Relaxed surfaces of RhIn2Ga13O24 (P-1)

Miller indices refer to the conventional cell with roughly a = 7.6 Å, b = 7.7 Å, c = 17.0 Å, alpha = 72.0°, beta = 75.5°, gamma = 67.0°. A slab's termination, or an adsorbate's site, needn't be the most stable one. Unless it was free, the lattice is the bulk crystal's, which may come from another functional.

A (110) slab (52 Ga, 8 In, 96 O and 4 Rh atoms), relaxed in r2SCAN:
160
Lattice="8.5252 0 0 0.9466 17.023 0 0 0 24.7165" pbc="T T F"
O 1.031 1.317 7.205
O 7.638 7.534 7.192
O 1.552 9.87 7.209
O 8.008 15.985 7.215
O 5.296 0.899 7.3
O 7.727 3.2 7.319
O 1.403 5.169 7.333
O 3.573 7.258 7.314
O 5.819 9.496 7.276
O 8.24 11.766 7.31
O 1.914 13.726 7.328
O 4.132 15.82 7.312
O 3.146 3.383 7.379
O 5.306 5.415 7.365
Rh 5.598 7.439 7.423
In 7.948 9.643 7.438
O 3.653 11.945 7.389
O 5.833 14.002 7.395
In 7.426 1.075 7.456
Ga 1.175 3.236 7.586
Ga 3.355 5.318 7.626
Ga 1.686 11.797 7.59
Ga 3.879 13.881 7.642
Ga 6.075 15.957 7.598
Ga 2.08 0.061 8.107
Ga 8.753 6.378 8.113
Ga 2.551 8.583 8.113
Ga 9.222 14.889 8.108
Ga 4.269 2.158 8.218
Ga 6.531 4.307 8.225
Ga 4.756 10.699 8.215
Ga 7.026 12.844 8.224
O 1.331 7.541 9.04
O 1.791 16.061 9.03
O 3.157 1.08 9.22
O 5.423 3.206 9.242
O 7.649 5.385 9.246
O 3.632 9.615 9.225
O 5.919 11.741 9.236
O 8.134 13.912 9.27
O 5.679 7.465 9.39
O 1.154 3.164 9.483
O 3.344 5.381 9.53
O 1.636 11.716 9.483
O 3.826 13.923 9.549
O 6.125 15.993 9.497
O 7.449 1.041 9.576
O 7.963 9.576 9.557
Ga 4.554 6.424 10.448
Ga 6.235 0.056 10.538
Ga 8.511 2.195 10.523
Ga 2.235 4.259 10.477
Ga 6.751 8.558 10.465
Ga 9.005 10.731 10.526
Ga 2.728 12.785 10.502
Ga 5.008 14.956 10.526
In 1.425 7.414 11.137
In 1.855 15.942 11.15
Ga 5.465 3.201 11.212
Ga 7.659 5.297 11.218
Ga 3.728 9.586 11.176
Ga 5.938 11.701 11.196
Ga 8.13 13.812 11.234
Rh 3.157 1.119 11.283
O 7.384 3.385 11.316
O 3.53 7.666 11.304
O 5.656 9.755 11.314
O 3.906 11.62 11.331
O 7.862 11.893 11.328
O 5.182 1.282 11.392
O 3.425 3.166 11.383
O 1.069 5.342 11.373
O 5.63 5.255 11.403
O 7.751 7.319 11.435
O 1.65 9.584 11.414
O 6.104 13.759 11.417
O 1.545 13.865 11.39
O 3.935 16.134 11.413
O 1.096 1.063 11.494
O 8.223 15.854 11.48
O 3.54 9.657 13.223
O 5.884 11.889 13.236
O 2.986 1.136 13.303
O 5.41 3.401 13.281
O 3.566 5.378 13.344
O 7.531 5.465 13.314
O 1.211 7.554 13.333
O 7.979 9.438 13.324
O 1.648 11.609 13.303
O 4.038 13.878 13.326
O 8.004 13.984 13.299
O 7.505 0.965 13.403
O 1.106 3.054 13.412
O 5.777 7.335 13.401
Rh 1.479 9.601 13.434
O 6.246 15.85 13.388
O 1.676 16.123 13.385
Ga 0.908 1.133 13.541
Ga 5.502 5.423 13.499
Ga 7.696 7.519 13.505
Ga 5.978 13.931 13.483
Ga 8.17 16.042 13.521
In 3.21 3.306 13.58
In 3.727 11.801 13.567
Ga 2.401 6.461 14.239
Ga 4.65 8.525 14.193
Ga 6.926 10.664 14.178
Ga 9.1 12.787 14.191
Ga 2.855 14.958 14.214
Ga 5.103 17.012 14.19
Ga 6.41 2.162 14.251
Ga 8.607 4.296 14.269
O 5.712 9.679 15.14
O 5.198 1.144 15.16
O 1.292 5.339 15.186
O 3.482 7.556 15.234
O 7.983 11.749 15.22
O 1.757 13.82 15.167
O 3.946 16.027 15.234
O 7.482 3.255 15.327
O 5.973 13.831 15.446
O 1.004 1.105 15.491
O 5.512 5.335 15.471
O 7.738 7.514 15.474
O 1.478 9.64 15.496
O 8.188 16.002 15.48
O 3.305 3.179 15.677
O 3.791 11.682 15.687
Ga 8.404 0.021 16.502
Ga 6.63 6.413 16.492
Ga 8.892 8.562 16.499
Ga 7.082 14.899 16.493
Ga 2.085 2.137 16.604
Ga 4.408 4.342 16.604
Ga 2.556 10.659 16.61
Ga 4.886 12.853 16.608
Ga 1.281 5.402 17.091
Ga 3.461 7.484 17.131
Ga 8.033 11.786 17.119
Ga 1.704 13.862 17.074
Ga 3.896 15.946 17.126
In 5.213 1.077 17.279
Rh 7.563 3.281 17.293
O 1.49 7.336 17.338
In 5.735 9.645 17.261
O 8.275 13.741 17.321
O 1.929 15.798 17.328
O 7.342 1.224 17.441
O 1.063 3.462 17.403
O 7.855 5.305 17.351
O 3.233 5.551 17.384
O 5.434 7.52 17.398
O 7.865 9.821 17.417
O 1.45 11.923 17.404
O 3.669 14.017 17.389
O 5.867 15.977 17.407
O 3.084 0.849 17.508
O 5.523 3.186 17.524
O 3.605 9.403 17.511
O 6.1 11.758 17.501
